Relaxed point defects in ScMoP3O12 (R-3)

Each is one defect in a periodic cell, named by the atoms that it adds and removes. Nearby atoms may have rearranged, and its site needn't be the most stable one. Unless it was free, the lattice is the bulk crystal's, which may come from another functional.

One interstitial Ag atom (AgMo4O48P12Sc4, net moment 1 μB), relaxed in r2SCAN with the lattice free:
69
Lattice="4.326 7.486 0.0004 4.3187 -7.4818 -0.0228 17.3331 9.9638 -14.9972" pbc="T T T"
Mo 21.634 7.504 -14.485
O 22.376 11.13 -14.429
O 20.074 12.497 -14.432
O 22.41 13.806 -14.401
O 22.463 6.182 -13.443
O 20.079 7.425 -13.444
O 22.349 8.874 -13.422
P 18.572 7.073 -13.118
P 22.805 10.36 -13.135
P 19.216 12.541 -13.123
O 19.966 2.905 -13.032
O 17.81 8.347 -12.987
O 18.51 11.238 -12.962
O 17.686 3.361 -11.961
O 15.728 5.537 -11.978
O 18.581 6.143 -11.944
Sc 17.305 9.988 -11.823
Sc 17.315 5.009 -10.762
O 16.11 8.756 -10.624
O 16.8 11.596 -10.591
O 18.898 9.592 -10.525
O 16.169 3.808 -9.486
O 16.819 6.592 -9.462
P 15.404 2.51 -9.351
P 11.779 4.645 -9.384
P 16.059 7.898 -9.403
O 14.593 12.11 -9.419
O 12.26 6.115 -9.148
O 14.549 7.562 -9.111
O 12.155 8.844 -9.094
O 12.212 1.183 -8.143
O 12.222 3.872 -8.097
Mo 12.977 7.51 -8.068
O 14.602 2.568 -8.032
Ag 17.266 5.01 -7.532
Mo 12.957 2.516 -6.963
O 11.348 7.473 -6.99
O 13.708 6.155 -6.936
O 13.712 8.833 -6.892
O 13.773 1.177 -5.943
O 11.372 2.471 -5.912
O 13.662 3.92 -5.867
P 10.525 7.515 -5.678
O 11.337 -2.076 -5.613
P 9.871 2.134 -5.631
O 9.093 3.432 -5.586
P 14.149 5.381 -5.644
O 9.767 6.212 -5.564
O 7.019 0.431 -4.498
O 9.134 -1.552 -4.441
O 9.802 1.278 -4.411
Sc 8.615 5.018 -4.28
Sc 8.624 0.041 -3.206
O 7.353 3.884 -3.093
O 10.205 4.494 -3.063
O 8.243 6.665 -3.078
O 7.421 -1.211 -2.067
O 8.118 1.681 -2.041
O 5.966 7.125 -2.002
P 6.714 -2.514 -1.915
P 3.127 -0.332 -1.904
P 7.357 2.956 -1.917
O 3.586 1.154 -1.617
O 5.849 2.607 -1.594
O 3.466 3.844 -1.595
O 3.515 -3.774 -0.635
O 5.854 -2.474 -0.607
O 3.557 -1.102 -0.609
Mo 4.295 2.524 -0.553
